Relaxed structures from a DFT study of an N vacancy in a stack of monoclinic ZrO2(010) between TiN(001) electrodes with 5.5 more O per nm²

They can include metastable forms and reference structures, such as a clean host or a free molecule. Learned potentials proposed many of the starting structures, and made any amorphous part.

A periodic cell (N60O124Ti60Zr56), relaxed in r2SCAN:
300
Lattice="10.6607 0 0 3.6445 10.1684 0 0.5174 -0.2549 30.6042" pbc="T T T"
Ti 5.816 7.692 0.015
N 11.233 2.251 0.119
N 11.941 6.394 0.146
Ti 9.854 6.654 0.061
N 6.098 9.847 0.116
N 8.919 0.408 0.197
N 4.823 1.302 0.152
N 7.191 3.031 0.158
N 3.035 3.877 0.198
N 5.392 5.62 0.196
N 7.826 7.233 0.241
N 3.663 8.129 0.202
N 10.209 8.933 0.23
N 9.551 4.691 0.252
Ti 11.302 2.141 2.142
N 0.343 0.071 2.225
Ti 8.953 0.487 2.191
N 6.862 0.908 2.197
Ti 4.778 1.338 2.178
N 2.717 1.749 2.207
N 9.241 2.576 2.191
Ti 7.189 3.005 2.22
N 5.098 3.456 2.17
Ti 3.017 3.822 2.223
N 11.636 4.278 2.173
N 7.48 5.134 2.226
N 3.349 6.012 2.187
N 9.882 6.809 2.221
N 5.743 7.712 2.207
Ti 3.665 8.176 2.222
N 12.258 8.526 2.201
N 8.128 9.376 2.172
Ti 6.038 9.874 2.173
Ti 9.564 4.661 2.259
Ti 5.4 5.578 2.259
Ti 11.956 6.402 2.255
Ti 7.817 7.241 2.278
Ti 10.209 8.967 2.267
N 8.922 0.48 4.346
Ti 6.856 0.894 4.339
N 4.786 1.329 4.317
Ti 2.719 1.733 4.343
N 11.316 2.163 4.314
Ti 9.25 2.575 4.335
N 7.175 3.019 4.324
Ti 5.099 3.457 4.316
N 3.037 3.862 4.322
Ti 11.647 4.256 4.31
N 9.565 4.69 4.343
Ti 7.48 5.131 4.343
N 5.419 5.58 4.342
Ti 3.355 5.993 4.31
N 11.948 6.395 4.331
Ti 5.735 7.708 4.329
N 3.662 8.119 4.347
Ti 8.124 9.373 4.29
N 6.041 9.809 4.331
Ti 0.32 0.073 4.368
Ti 9.875 6.817 4.355
N 7.803 7.253 4.374
Ti 12.252 8.543 4.363
N 10.186 8.943 4.365
Ti 4.792 1.286 6.444
Ti 7.2 3.023 6.408
N 5.113 3.496 6.41
Ti 3.027 3.859 6.424
Ti 9.574 4.639 6.409
Ti 5.406 5.613 6.431
Ti 11.983 6.357 6.4
Ti 3.661 8.105 6.439
N 8.105 9.374 6.429
N 0.282 0.068 6.473
Ti 8.892 0.517 6.475
N 6.85 0.893 6.489
N 2.725 1.733 6.462
Ti 11.297 2.179 6.464
N 9.245 2.574 6.466
N 11.643 4.268 6.483
N 7.494 5.127 6.463
N 3.355 5.989 6.486
N 9.887 6.779 6.484
Ti 7.79 7.279 6.474
N 5.723 7.703 6.536
N 12.246 8.519 6.507
Ti 10.135 8.941 6.478
Ti 6.07 9.789 6.494
N 4.873 1.626 8.314
N 3.081 3.784 8.426
N 5.433 5.587 8.44
N 5.771 9.869 8.404
N 11.336 2.154 8.463
N 7.203 3.012 8.523
N 9.559 4.614 8.488
N 11.988 6.379 8.451
N 7.869 7.111 8.545
N 10.196 8.807 8.523
N 8.856 0.543 8.56
Ti 5.072 3.503 8.606
Ti 10 6.552 8.611
N 3.63 8.102 8.582
Ti 0.245 0.167 8.735
Ti 6.862 1.047 8.68
Ti 12.232 8.442 8.7
Ti 2.886 1.513 8.847
Ti 7.427 5.127 8.758
Ti 5.581 7.739 8.809
Ti 11.778 4.213 8.932
Ti 3.336 5.972 8.928
Ti 9.318 2.679 9.067
Ti 8.47 8.768 9.396
O 4.053 0.215 9.823
O 2.218 4.987 10.371
O 10.749 3.538 10.496
O 10.151 6.253 10.526
O 6.103 8.363 10.533
O 10.618 0.528 10.63
O 6.804 0.856 10.58
O 5.014 3.457 10.571
O 7.453 5.043 10.577
O 4.351 6.322 10.602
O 12 8.585 10.585
O 2.447 1.734 10.705
O 8.571 2.553 10.941
O 8.829 8.542 11.096
Zr 8.727 0.278 11.514
Zr 9.167 4.668 11.575
Zr 3.546 0.049 11.725
Zr 3.661 4.625 11.712
Zr 6.418 2.533 11.847
Zr 11.468 2.143 11.938
Zr 10.613 7.606 12.041
Zr 5.338 7.354 12.152
O 4.764 1.294 12.661
O 9.179 6.232 12.904
O 10.018 1.139 12.983
O 2.342 3.553 12.971
O 7.695 3.739 13.093
O 10.373 3.658 13.117
O 3.834 6.142 13.052
O 6.808 8.733 13.137
O 12.117 8.924 13.063
O 2.115 0.966 13.15
O 7.419 1.165 13.174
O 5.061 3.693 13.161
O 4.201 8.661 13.177
O 11.769 6.334 13.276
O 6.487 6.243 13.361
O 9.565 8.71 13.407
Zr 13.345 7.482 14.126
Zr 3.631 2.333 14.168
Zr 8.93 2.391 14.204
Zr 8.107 7.405 14.199
Zr 6.284 4.631 14.634
Zr 11.597 4.686 14.58
Zr 5.392 9.642 14.64
Zr 10.762 9.746 14.666
O 3.467 0.631 15.305
O 8.768 0.708 15.419
O 7.938 5.735 15.415
O 2.564 5.761 15.37
O 2.161 3.241 15.641
O 7.488 3.241 15.733
O 4.809 3.252 15.673
O 10.167 3.289 15.677
O 3.941 8.342 15.702
O 6.61 8.324 15.745
O 11.954 8.351 15.708
O 9.271 8.332 15.814
O 0.809 0.671 16
O 6.089 0.701 16.006
O 5.279 5.735 16.044
O 10.61 5.761 16.009
Zr 8.93 4.646 16.807
Zr 3.573 4.657 16.753
Zr 8.053 9.723 16.798
Zr 13.402 9.736 16.788
Zr 6.207 2.363 17.239
Zr 11.557 2.364 17.203
Zr 5.355 7.429 17.242
Zr 10.685 7.453 17.234
O 4.499 1.276 17.943
O 9.856 1.281 17.945
O 3.643 6.354 17.937
O 9.003 6.346 17.972
O 2.318 3.737 18.234
O 4.985 3.749 18.337
O 7.656 3.74 18.288
O 10.33 3.746 18.333
O 4.135 8.833 18.344
O 6.799 8.819 18.281
O 12.13 8.828 18.261
O 9.462 8.84 18.376
O 1.833 1.266 18.654
O 7.161 1.267 18.669
O 6.308 6.348 18.689
O 11.641 6.354 18.684
Zr 8.885 2.347 19.39
Zr 3.541 2.355 19.385
Zr 8.029 7.432 19.407
Zr 13.358 7.437 19.392
Zr 6.256 4.63 19.842
Zr 11.582 4.641 19.83
Zr 5.402 9.723 19.837
Zr 10.73 9.721 19.844
O 3.483 0.627 20.534
O 8.813 0.63 20.538
O 2.658 5.703 20.528
O 7.98 5.704 20.546
O 2.146 3.243 20.933
O 4.814 3.234 20.88
O 10.136 3.243 20.874
O 3.965 8.319 20.884
O 6.623 8.322 20.948
O 9.292 8.314 20.899
O 11.958 8.321 20.937
O 7.48 3.242 20.972
O 0.794 0.636 21.268
O 6.148 0.62 21.296
O 5.319 5.699 21.308
O 10.64 5.703 21.299
Zr 3.589 4.619 22.002
Zr 8.917 4.617 22.021
Zr 8.054 9.702 22.005
Zr 13.399 9.711 21.996
Zr 6.204 2.353 22.444
Zr 11.525 2.366 22.431
Zr 10.678 7.429 22.433
Zr 5.357 7.42 22.454
O 4.499 1.244 23.148
O 9.816 1.251 23.188
O 3.629 6.333 23.154
O 8.953 6.344 23.157
O 2.315 3.744 23.491
O 7.666 3.733 23.55
O 10.321 3.744 23.539
O 4.102 8.8 23.527
O 6.776 8.792 23.491
O 9.44 8.808 23.54
O 12.105 8.818 23.471
O 4.99 3.726 23.558
O 1.83 1.253 23.808
O 7.167 1.286 23.884
O 6.274 6.32 23.935
O 11.636 6.333 23.883
Zr 3.527 2.327 24.583
Zr 8.899 2.348 24.646
Zr 7.981 7.386 24.613
Zr 13.313 7.391 24.591
Zr 5.317 9.748 25.021
Zr 10.684 9.736 24.981
Zr 6.282 4.584 25.108
Zr 11.607 4.644 25.086
O 3.338 0.635 25.735
O 7.924 5.74 25.842
O 8.647 0.717 25.885
O 2.623 5.701 25.878
O 4.835 3.147 26.083
O 2.19 3.187 26.141
O 10.219 3.298 26.059
O 3.845 8.32 26.051
O 9.208 8.31 26.091
O 11.888 8.401 26.096
O 6.494 8.362 26.198
O 5.883 0.565 26.34
O 11.244 0.688 26.312
O 7.528 3.256 26.31
O 10.573 5.857 26.413
O 5.198 5.616 26.472
Zr 7.903 9.681 27.206
Zr 13.312 9.685 27.245
Zr 3.612 4.428 27.286
Zr 9.079 4.687 27.281
Zr 5.12 7.348 27.523
Zr 6.217 2.141 27.565
Zr 11.554 2.267 27.637
Zr 10.581 7.656 27.598
O 4.427 1.157 28.378
O 4.199 8.931 28.472
O 10.021 3.316 28.583
O 2.049 3.798 28.635
O 12.255 8.386 28.643
O 2.08 0.816 28.666
O 7.428 0.959 28.688
O 10.204 0.986 28.701
O 5.267 3.528 28.707
O 3.885 6.004 28.668
O 9.128 8.792 28.673
O 7.761 4.826 28.772
O 10.122 6.17 28.819
O 6.564 7.593 28.808
Ti 0.754 -0.111 29.967
Ti 3.346 1.241 30.049
Ti 9.782 2.395 30.257
Ti 7.372 0.757 30.483
Ti 12.278 4.007 30.521
Ti 7.945 4.879 30.532
Ti 12.664 8.294 30.549
Ti 5.507 3.333 30.591
Ti 3.87 5.891 30.57
Ti 8.79 9.012 30.595
